Relaxed point defects in YSiTe3 (R-3)

Each is one defect in a periodic cell, named by the atoms that it adds and removes. Nearby atoms may have rearranged, and its site needn't be the most stable one. Unless it was free, the lattice is the bulk crystal's, which may come from another functional.

One Te vacancy (Si10Te29Y10), loosely relaxed in r2SCAN+rVV10:
49
Lattice="0 -8.3817 -7.2596 10.8881 -6.2862 0 -3.6294 -10.4771 7.2596" pbc="T T T"
Y 3.6 -10.423 -7.165
Si 10.626 -14.2 -6.169
Te 9.647 -16.523 -5.438
Te 2.236 -8.246 -5.424
Te 6.037 -14.705 -5.34
Te 2.42 -12.576 -5.277
Te 6.129 -10.555 -5.325
Te 1.237 -14.643 -1.961
Te 4.778 -8.364 -1.969
Te 8.5 -18.86 -1.932
Te 4.85 -16.834 -1.912
Te 8.469 -14.677 -1.945
Te 4.86 -12.597 -1.919
Te 1.201 -10.484 -1.947
Te 8.476 -10.541 -1.945
Te 1.187 -6.236 -1.914
Si 0.028 -12.578 -1.157
Si 3.661 -18.924 -1.13
Si 7.261 -12.606 -1.141
Si 3.594 -6.291 -1.149
Y 7.369 -21.007 -0.088
Y 7.252 -8.402 -0.057
Y 7.249 -4.282 -0.06
Y 0.032 -16.792 -0.049
Y 7.268 -16.777 0.039
Y 3.642 -14.704 0.011
Y 3.629 -10.486 0
Y 0.005 -8.37 0.005
Y -0.023 -4.117 0.051
Si 3.674 -18.923 1.171
Si 0.015 -12.578 1.15
Si 7.266 -12.577 1.163
Si 3.619 -6.264 1.159
Te 6.093 -19.007 1.914
Te 2.453 -16.846 1.94
Te -1.159 -14.693 1.92
Te 2.418 -12.601 1.933
Te 6.061 -10.499 1.936
Te 2.433 -8.36 1.941
Te -1.223 -6.27 1.944
Te 6.06 -14.661 1.955
Te -1.178 -10.503 1.954
Te 4.84 -16.791 5.239
Te -2.369 -8.413 5.235
Te -2.41 -12.546 5.344
Te 1.269 -10.541 5.335
Te 1.184 -14.67 5.377
Te 4.879 -12.637 5.351
Si 7.254 -16.754 6.12

One Te vacancy (Si10Te29Y10, charge +1, atomic moments summing to 0.4 μB), relaxed in r2SCAN+rVV10:
49
Lattice="0 -8.3817 -7.2596 10.8881 -6.2862 0 -3.6294 -10.4771 7.2596" pbc="T T T"
Y 3.593 -10.448 -7.236
Si 0.038 -8.431 -6.089
Te 6.042 -14.67 -5.358
Te 6.114 -10.55 -5.368
Te 9.67 -16.746 -5.31
Te 2.418 -12.576 -5.316
Te 2.425 -8.341 -5.301
Te 8.537 -18.746 -2
Te 1.216 -14.652 -1.969
Te 8.465 -14.642 -1.952
Te 8.454 -10.514 -1.958
Te 4.828 -8.367 -1.957
Te 1.178 -6.292 -1.957
Te 4.852 -16.818 -1.937
Te 4.849 -12.578 -1.931
Te 1.241 -10.478 -1.942
Si 3.656 -18.904 -1.161
Si 0.049 -12.56 -1.169
Si 3.579 -6.317 -1.173
Si 7.245 -12.581 -1.142
Y 7.415 -20.824 -0.19
Y 0.062 -16.778 -0.028
Y 7.256 -16.722 0.029
Y 3.641 -14.687 -0.008
Y 3.64 -10.479 0.015
Y 0.006 -8.389 0.008
Y 7.252 -8.414 -0.014
Y -0.014 -4.198 -0.005
Si 3.668 -18.916 1.139
Si 0.011 -12.568 1.138
Si 3.619 -6.264 1.135
Si 7.267 -12.568 1.163
Te 6.089 -18.989 1.888
Te 2.473 -16.836 1.941
Te -1.195 -14.681 1.888
Te 2.408 -12.601 1.932
Te 2.44 -8.348 1.942
Te -1.221 -6.292 1.943
Te 6.049 -14.645 1.959
Te -1.191 -10.504 1.951
Te 6.061 -10.497 1.962
Te 4.867 -16.784 5.322
Te 1.087 -14.677 5.261
Te -2.434 -12.558 5.296
Te 4.878 -12.631 5.343
Te 1.255 -10.521 5.308
Te -2.387 -8.431 5.319
Si 7.262 -16.772 6.121
Y 3.439 -14.712 7.09
